Relaxed structures: Hg0.625Zn0.375S/Hg0.3125Cd0.6875Se on InP(001)

Each layer is strained to the substrate's lattice, and an alloy is one quasirandom cell.

Bulk Hg0.625Zn0.375S, strained in its (001) plane (Hg0.625Zn0.375S), relaxed in r2SCAN+rVV10:
{"group": "Pm", "cell": {"a": 8.323, "b": 8.323, "c": 10.854, "beta": 90.0}, "sites": [["Hg", "1a", 0.997, 0, 0.0557], ["Hg", "1b", 0.5047, 0.5, 0.0535], ["Hg", "1b", 0.9884, 0.5, 0.5702], ["Hg", "1b", 0.996, 0.5, 0.0545], ["Hg", "2c", 0.2574, 0.2433, 0.8074], ["Hg", "2c", 0.2577, 0.2435, 0.3191], ["Hg", "2c", 0.7434, 0.2432, 0.3211], ["S", "1a", 0.2488, 0, 0.6667], ["S", "1a", 0.2674, 0, 0.1721], ["S", "1a", 0.7335, 0, 0.1794], ["S", "1a", 0.7491, 0, 0.6863], ["S", "1b", 0.2502, 0.5, 0.1866], ["S", "1b", 0.2636, 0.5, 0.6804], ["S", "1b", 0.7303, 0.5, 0.7004], ["S", "1b", 0.7506, 0.5, 0.1944], ["S", "2c", 0.5011, 0.25, 0.464], ["S", "2c", 0.5176, 0.2331, 0.933], ["S", "2c", 0.9844, 0.2502, 0.9183], ["S", "2c", 0, 0.2333, 0.4495], ["Zn", "1a", 0.5047, 0, 0.5705], ["Zn", "1a", 0.5052, 0, 0.0546], ["Zn", "1a", 0.9929, 0, 0.5685], ["Zn", "1b", 0.5037, 0.5, 0.5718], ["Zn", "2c", 0.7453, 0.2444, 0.8047]]}

A superlattice of the two layers (15 Cd, 26 Hg, 24 S, 24 Se and 7 Zn atoms), relaxed in r2SCAN:
96
Lattice="8.3226 0 0 0 8.3226 0 0 0 35.747" pbc="T T T"
Hg 4.123 0.002 0.591
Hg 0.04 4.164 0.648
Zn 4.133 4.178 0.638
Hg 0.03 0.002 0.694
S 6.101 4.164 1.894
S 2.228 4.166 1.984
S 6.219 -0.001 2.067
S 2.094 8.321 2.154
Hg 6.18 2.141 3.437
Hg 6.181 6.183 3.441
Hg 2.146 2.135 3.558
Hg 2.145 6.189 3.568
S 8.285 2.221 4.885
S 8.284 6.098 4.89
S 4.208 2.078 5.05
S 4.209 6.238 5.054
Hg 8.2 0 6.178
Zn 4.209 4.156 6.189
Zn 8.243 4.157 6.176
Zn 4.201 8.32 6.208
S 2.069 4.157 7.208
S 6.23 4.154 7.445
S 2.188 8.319 7.355
S 6.072 8.316 7.607
Hg 2.162 2.132 8.729
Zn 6.207 2.126 8.711
Hg 2.163 6.184 8.729
Zn 6.207 6.182 8.711
S 8.199 2.08 9.917
S 8.199 6.234 9.917
S 4.319 2.226 10.097
S 4.318 6.084 10.098
Zn 4.24 4.153 11.426
Hg 8.27 4.157 11.399
Hg 4.234 8.316 11.369
Hg 8.25 8.318 11.372
S 2.219 4.157 12.633
S 2.079 8.32 12.745
S 6.125 4.157 12.799
S 6.248 8.319 12.923
Hg 2.124 2.113 14.168
Hg 2.125 6.203 14.165
Hg 6.226 2.117 14.331
Hg 6.226 6.198 14.329
S 0.056 2.109 15.684
S 0.056 6.211 15.681
S 4.124 2.092 15.759
S 4.124 6.219 15.757
Hg 0.034 8.321 17.114
Hg 0.04 4.161 17.209
Cd 4.142 4.155 17.217
Hg 4.141 8.317 17.215
Se 6.243 4.173 18.78
Se 2.056 8.321 18.83
Se 6.277 8.315 18.765
Se 2.101 4.162 18.851
Cd 2.075 2.073 20.423
Hg 6.246 2.075 20.39
Cd 2.079 6.249 20.433
Cd 6.252 6.249 20.382
Se 0.004 2.084 22.026
Se 4.158 2.084 22.017
Se 4.182 6.244 21.996
Se 8.31 6.243 22.005
Cd 4.175 4.17 23.606
Cd 8.313 4.17 23.61
Cd 4.175 8.319 23.6
Cd 8.314 8.319 23.608
Se 2.082 4.191 25.19
Se 6.245 4.164 25.217
Se 2.084 8.306 25.182
Se 6.242 8.322 25.209
Hg 2.07 2.084 26.789
Cd 6.252 2.076 26.804
Cd 6.249 6.248 26.811
Cd 2.07 6.254 26.815
Se 4.171 2.092 28.397
Se 8.315 2.055 28.422
Se 4.16 6.23 28.389
Se 8.32 6.275 28.414
Hg 4.166 -0.001 29.998
Cd 4.156 4.163 29.997
Hg 8.308 4.165 30.006
Hg 8.316 0.003 30.105
Se 2.091 4.165 31.604
Se 6.215 4.188 31.614
Se 2.117 0 31.674
Se 6.203 8.319 31.687
Cd 2.098 2.112 33.225
Cd 2.108 6.215 33.232
Hg 6.178 2.121 33.266
Cd 6.204 6.222 33.272
Se 0.005 2.067 34.792
Se 0.007 6.261 34.785
Se 4.113 2.221 34.912
Se 4.142 6.115 34.894
